Relaxed structures: P21/m MoTe2(001) on Fd-3m ZnRh2O4(111)

3 cells of MoTe2(001) on 2 of ZnRh2O4(111), with [100] along [1-10]; the film is strained by −0.7% and −5.0% in the plane and +4.6% along its normal. The learned potential PET-MAD placed the film on the substrate, for up to three pairs of terminations. DFT then relaxed up to 6 Å on each side of the interface, with the rest of the substrate held and the rest of the film rigid, and the same atoms of each slab alone.

The interface (12 Mo, 80 O, 40 Rh, 24 Te and 20 Zn atoms), relaxed in r2SCAN+rVV10:
176
Lattice="-3.0072 5.2085 0 -9.0215 -5.2085 0 0 0 51.2" pbc="T T F"
Rh -3.06 5.176 6.882
Zn -8.978 -1.714 8.025
O -9.037 -3.63 8.142
O -10.666 -0.806 8.142
Zn -6.087 3.428 8.095
O -4.386 4.411 8.177
O -7.41 -0.807 8.266
O -4.621 -0.787 8.27
O -5.997 1.598 8.272
O -9.022 1.732 8.354
O -3.004 1.735 8.353
Rh -6.011 -1.728 9.343
Rh -10.523 0.867 9.348
Rh -7.507 0.865 9.345
Rh -4.516 0.862 9.353
Rh -1.513 0.866 9.365
Rh -3.011 3.463 9.361
O -7.411 -2.695 10.537
O -4.623 -2.669 10.548
O -6.012 -0.001 10.477
O -9.046 0.136 10.538
O -1.628 2.533 10.538
O -3.01 5.205 10.47
O -2.985 0.137 10.554
O -4.379 2.554 10.553
Zn -9.013 -1.734 11.217
Zn -6.02 3.466 11.215
Rh -9.018 1.737 11.808
Rh -3.01 1.734 11.819
Zn -6.014 0 12.431
Zn 0 0 12.431
O -7.402 -4.273 13.092
O -6.014 -1.87 13.092
O -7.634 0.935 13.092
O -4.395 0.935 13.092
O -1.62 0.935 13.092
O -3.007 3.338 13.092
O -9.021 -1.736 13.187
O -3.007 -1.736 13.187
Rh -7.518 -2.604 14.273
Rh -4.511 -2.604 14.273
Rh -9.021 0 14.273
Rh -3.007 0 14.273
Rh -4.511 2.604 14.273
Rh -1.504 2.604 14.273
O -6.014 -3.472 15.358
O -3.007 1.736 15.358
O -9.021 -3.338 15.453
O -10.409 -0.935 15.453
O -7.634 -0.935 15.453
O -4.395 -0.935 15.453
O -1.62 -0.935 15.453
O -6.014 1.87 15.453
Zn -6.014 0 16.114
Zn 0 0 16.114
Rh -9.021 -1.736 16.728
Rh -3.007 -1.736 16.728
Zn -6.014 -3.472 17.342
Zn -3.007 1.736 17.342
O -10.409 -2.537 18.003
O -7.634 -2.537 18.003
O -4.395 -2.537 18.003
O -9.021 -0.134 18.003
O -3.007 -0.134 18.003
O -4.627 2.671 18.003
O -6.014 0 18.098
O 0 0 18.098
Rh -9.021 -3.472 19.183
Rh -10.525 -0.868 19.183
Rh -7.518 -0.868 19.183
Rh -4.511 -0.868 19.183
Rh -1.504 -0.868 19.183
Rh -6.014 1.736 19.183
O -9.021 -1.736 20.269
O -3.007 -1.736 20.269
O -7.634 -4.407 20.363
O -6.014 -1.602 20.363
O -7.402 0.801 20.363
O -4.627 0.801 20.363
O -1.388 0.801 20.363
O -3.007 3.606 20.363
Zn -6.014 -3.472 21.025
Zn -3.007 1.736 21.025
Rh -6.014 0 21.639
Rh 0 0 21.639
Zn -9.021 -1.736 22.252
Zn -3.007 -1.736 22.252
O -9.021 -3.606 22.913
O -10.641 -0.801 22.913
O -7.402 -0.801 22.913
O -4.627 -0.801 22.913
O -1.388 -0.801 22.913
O -6.014 1.602 22.913
O -6.014 -3.472 23.008
O -3.007 1.736 23.008
Rh -7.518 -4.34 24.094
Rh -6.014 -1.736 24.094
Rh -7.518 0.868 24.094
Rh -4.511 0.868 24.094
Rh -1.504 0.868 24.094
Rh -3.007 3.472 24.094
O -6.014 0 25.179
O 0 0 25.179
O -7.402 -2.671 25.274
O -4.627 -2.671 25.274
O -9.021 0.134 25.274
O -3.007 0.134 25.274
O -4.395 2.537 25.274
O -1.62 2.537 25.274
Zn -3.006 -1.735 25.932
Zn -9.021 -1.736 25.956
Rh -3.01 1.74 26.547
Rh -9.016 1.731 26.553
Zn -9.023 -5.203 27.144
Zn -6.015 -0.008 27.147
O -6.019 -1.874 27.826
O -10.391 0.913 27.84
O -7.626 0.927 27.828
O -4.406 0.929 27.811
O -1.609 0.962 27.813
O -3.006 3.349 27.811
O -9.008 -1.74 27.925
O -3.004 -1.727 27.893
Rh -7.504 -2.622 29.014
Rh -4.5 -2.596 29.012
Rh -8.995 -0.006 29.035
Rh -3.003 0.01 29
Rh -4.514 2.606 29.004
Rh -1.512 2.615 29.017
O -4.417 -0.902 30.011
O -8.995 1.739 30.044
O -3.013 1.743 30.022
O -6.016 1.857 30.04
O -4.558 4.308 29.952
O -9.058 -3.31 30.164
O -10.341 -0.952 30.232
O -7.625 -0.989 30.208
Zn -11.973 -0.003 30.333
Zn -6.012 0.021 30.384
Rh -8.897 -1.788 31.699
Te -7.625 -3.771 32.824
Te -4.703 -2.068 32.863
Te -1.692 -0.316 32.945
Te -4.715 1.438 33.434
Te -10.711 -2.044 33.517
Te -7.772 -0.25 33.463
Mo -5.939 -3.425 34.884
Mo -11.822 0.117 34.883
Mo -5.977 3.465 34.868
Mo -8.464 -2.425 35.115
Mo -5.454 -0.671 35.069
Mo -2.491 1.004 35.106
Te -3.667 3.125 36.441
Te -9.656 -0.359 36.534
Te -6.673 1.368 36.518
Te -9.694 -3.802 37.078
Te -6.673 -2.045 37.08
Te -3.688 -0.368 37.082
Te -11.161 -1.281 40.182
Te -8.154 0.455 40.182
Te -5.147 2.192 40.182
Te -8.143 -3.034 40.708
Te -5.136 -1.298 40.708
Te -2.129 0.438 40.708
Mo -9.969 0.123 42.169
Mo -6.962 1.859 42.169
Mo -3.955 3.596 42.169
Mo -10.367 -2.649 42.363
Mo -7.36 -0.912 42.363
Mo -4.353 0.824 42.363
Te -9.184 -4.702 43.834
Te -6.176 -2.966 43.834
Te -3.169 -1.23 43.834
Te -9.169 -1.248 44.347
Te -6.162 0.488 44.347
Te -3.154 2.224 44.347

The strained slab of P21/m MoTe2(001) alone (12 Mo and 24 Te atoms), relaxed in r2SCAN+rVV10:
36
Lattice="-3.0072 5.2085 0 -9.0215 -5.2085 0 0 0 25.6" pbc="T T F"
Te -7.684 -3.861 7.06
Te -4.678 -2.125 7.061
Te -1.669 -0.388 7.062
Te -10.709 -2.094 7.623
Te -7.702 -0.358 7.623
Te -4.695 1.379 7.622
Mo -11.896 -0.035 9.035
Mo -8.89 1.7 9.035
Mo -5.883 3.436 9.036
Mo -8.475 -2.493 9.249
Mo -5.466 -0.755 9.249
Mo -2.462 0.98 9.249
Te -9.662 -0.435 10.656
Te -6.655 1.302 10.656
Te -3.648 3.038 10.656
Te -9.675 -3.887 11.226
Te -6.667 -2.15 11.225
Te -3.66 -0.415 11.227
Te -10.897 -1.758 14.349
Te -7.89 -0.022 14.349
Te -4.883 1.714 14.349
Te -7.88 -3.511 14.875
Te -4.873 -1.775 14.875
Te -1.865 -0.039 14.875
Mo -9.706 -0.354 16.337
Mo -6.698 1.382 16.337
Mo -3.691 3.118 16.337
Mo -10.103 -3.126 16.53
Mo -7.096 -1.39 16.53
Mo -4.089 0.346 16.53
Te -11.927 0.029 18.002
Te -8.92 1.765 18.002
Te -5.913 3.501 18.002
Te -8.905 -1.726 18.515
Te -5.898 0.011 18.515
Te -2.891 1.747 18.515

The interface (12 Mo, 80 O, 40 Rh, 24 Te and 20 Zn atoms), relaxed in r2SCAN+rVV10:
176
Lattice="-3.0072 5.2085 0 -9.0215 -5.2085 0 0 0 51.2" pbc="T T F"
Rh -3.06 5.176 6.885
Zn -8.978 -1.714 8.028
O -9.037 -3.63 8.146
O -10.666 -0.806 8.146
Zn -6.087 3.428 8.099
O -4.386 4.411 8.18
O -7.41 -0.807 8.27
O -4.621 -0.787 8.273
O -5.997 1.598 8.276
O -9.022 1.732 8.357
O -3.004 1.735 8.357
Rh -6.011 -1.728 9.347
Rh -7.507 0.865 9.348
Rh -10.523 0.867 9.351
Rh -4.516 0.862 9.357
Rh -1.513 0.866 9.368
Rh -3.011 3.463 9.365
O -7.411 -2.695 10.541
O -6.012 -0.001 10.48
O -9.046 0.136 10.541
O -1.628 2.533 10.542
O -3.01 5.205 10.474
O -4.623 -2.669 10.551
O -2.985 0.137 10.558
O -4.379 2.554 10.556
Zn -9.013 -1.734 11.221
Zn -6.02 3.466 11.219
Rh -9.018 1.737 11.812
Rh -3.01 1.734 11.823
Zn -6.014 0 12.435
Zn 0 0 12.435
O -7.402 -4.273 13.096
O -6.014 -1.87 13.096
O -7.634 0.935 13.096
O -4.395 0.935 13.096
O -1.62 0.935 13.096
O -3.007 3.338 13.096
O -9.021 -1.736 13.191
O -3.007 -1.736 13.191
Rh -7.518 -2.604 14.276
Rh -4.511 -2.604 14.276
Rh -9.021 0 14.276
Rh -3.007 0 14.276
Rh -4.511 2.604 14.276
Rh -1.504 2.604 14.276
O -6.014 -3.472 15.362
O -3.007 1.736 15.362
O -9.021 -3.338 15.456
O -10.409 -0.935 15.456
O -7.634 -0.935 15.456
O -4.395 -0.935 15.456
O -1.62 -0.935 15.456
O -6.014 1.87 15.456
Zn -6.014 0 16.118
Zn 0 0 16.118
Rh -9.021 -1.736 16.731
Rh -3.007 -1.736 16.731
Zn -6.014 -3.472 17.345
Zn -3.007 1.736 17.345
O -10.409 -2.537 18.006
O -7.634 -2.537 18.006
O -4.395 -2.537 18.006
O -9.021 -0.134 18.006
O -3.007 -0.134 18.006
O -4.627 2.671 18.006
O -6.014 0 18.101
O 0 0 18.101
Rh -9.021 -3.472 19.187
Rh -10.525 -0.868 19.187
Rh -7.518 -0.868 19.187
Rh -4.511 -0.868 19.187
Rh -1.504 -0.868 19.187
Rh -6.014 1.736 19.187
O -9.021 -1.736 20.272
O -3.007 -1.736 20.272
O -7.634 -4.407 20.367
O -6.014 -1.602 20.367
O -7.402 0.801 20.367
O -4.627 0.801 20.367
O -1.388 0.801 20.367
O -3.007 3.606 20.367
Zn -6.014 -3.472 21.028
Zn -3.007 1.736 21.028
Rh -6.014 0 21.642
Rh 0 0 21.642
Zn -9.021 -1.736 22.256
Zn -3.007 -1.736 22.256
O -9.021 -3.606 22.917
O -10.641 -0.801 22.917
O -7.402 -0.801 22.917
O -4.627 -0.801 22.917
O -1.388 -0.801 22.917
O -6.014 1.602 22.917
O -6.014 -3.472 23.012
O -3.007 1.736 23.012
Rh -7.518 -4.34 24.097
Rh -6.014 -1.736 24.097
Rh -7.518 0.868 24.097
Rh -4.511 0.868 24.097
Rh -1.504 0.868 24.097
Rh -3.007 3.472 24.097
O -6.014 0 25.183
O 0 0 25.183
O -7.402 -2.671 25.278
O -4.627 -2.671 25.278
O -9.021 0.134 25.278
O -3.007 0.134 25.278
O -4.395 2.537 25.278
O -1.62 2.537 25.278
Zn -3.006 -1.736 25.936
Zn -9.021 -1.736 25.959
Rh -6.016 -3.467 26.556
Rh -3.006 1.731 26.55
Zn -3.003 5.202 27.147
Zn -6.022 0.001 27.151
O -7.411 -4.251 27.842
O -6.017 -1.861 27.832
O -7.641 0.929 27.83
O -4.406 0.926 27.813
O -1.612 0.926 27.812
O -2.98 3.332 27.817
O -9.018 -1.727 27.927
O -6.007 3.466 27.897
Rh -7.51 -2.583 29.037
Rh -9.03 0.016 29.018
Rh -3.009 -0.007 29.007
Rh -7.506 2.605 29.017
Rh -4.502 2.6 29.003
Rh -1.499 2.586 29.017
O -6 -3.455 30.047
O -4.409 -0.933 30.043
O -1.558 -0.896 29.959
O -3.005 1.724 30.025
O -5.998 1.831 30.017
O -9.001 -3.278 30.229
O -10.404 -0.988 30.165
O -7.679 -0.908 30.215
Zn -8.998 -5.166 30.332
Zn -5.998 -0.013 30.385
Rh -9.014 -1.625 31.7
Te -10.112 0.452 32.826
Te -7.176 2.122 32.864
Te -4.155 3.854 32.94
Te -4.145 0.359 33.429
Te -10.161 -3.09 33.5
Te -7.134 -1.444 33.474
Mo -11.853 0.073 34.879
Mo -8.967 1.731 34.889
Mo -6.027 3.461 34.867
Mo -9.366 -0.958 35.111
Mo -6.341 0.771 35.067
Mo -3.412 2.499 35.097
Te -2.161 0.423 36.438
Te -8.175 -3.024 36.533
Te -5.183 -1.303 36.52
Te -11.175 -1.338 37.07
Te -8.139 0.398 37.079
Te -5.192 2.147 37.078
Te -9.585 -4.117 40.187
Te -6.578 -2.381 40.187
Te -3.571 -0.645 40.187
Te -9.602 -0.627 40.709
Te -6.595 1.109 40.709
Te -3.588 2.845 40.709
Mo -7.776 -3.782 42.176
Mo -4.769 -2.046 42.176
Mo -1.762 -0.31 42.176
Mo -10.382 -2.741 42.366
Mo -7.375 -1.005 42.366
Mo -4.368 0.732 42.366
Te -11.564 -0.694 43.84
Te -8.557 1.042 43.84
Te -5.55 2.779 43.84
Te -8.568 -2.409 44.351
Te -5.561 -0.672 44.351
Te -2.554 1.064 44.351

The strained slab of P21/m MoTe2(001) alone (12 Mo and 24 Te atoms), relaxed in r2SCAN+rVV10:
36
Lattice="-3.0072 5.2085 0 -9.0215 -5.2085 0 0 0 25.6" pbc="T T F"
Te -10.198 0.334 7.059
Te -7.19 2.07 7.058
Te -4.184 3.806 7.059
Te -10.177 -3.175 7.621
Te -7.17 -1.438 7.621
Te -4.163 0.298 7.621
Mo -11.997 -0.023 9.036
Mo -8.989 1.714 9.036
Mo -5.983 3.45 9.036
Mo -9.406 -1.038 9.243
Mo -6.4 0.698 9.242
Mo -3.391 2.435 9.242
Te -8.219 -3.094 10.654
Te -5.212 -1.357 10.654
Te -2.205 0.379 10.654
Te -11.203 -1.399 11.223
Te -8.196 0.337 11.223
Te -5.188 2.073 11.222
Te -9.416 -4.468 14.35
Te -6.409 -2.731 14.35
Te -3.402 -0.995 14.35
Te -9.434 -0.977 14.872
Te -6.426 0.759 14.872
Te -3.419 2.495 14.872
Mo -7.608 -4.133 16.339
Mo -4.601 -2.396 16.339
Mo -1.593 -0.66 16.339
Mo -10.214 -3.091 16.529
Mo -7.206 -1.355 16.529
Mo -4.199 0.382 16.529
Te -11.396 -1.044 18.003
Te -8.388 0.692 18.003
Te -5.381 2.429 18.003
Te -8.4 -2.759 18.514
Te -5.393 -1.022 18.514
Te -2.385 0.714 18.514
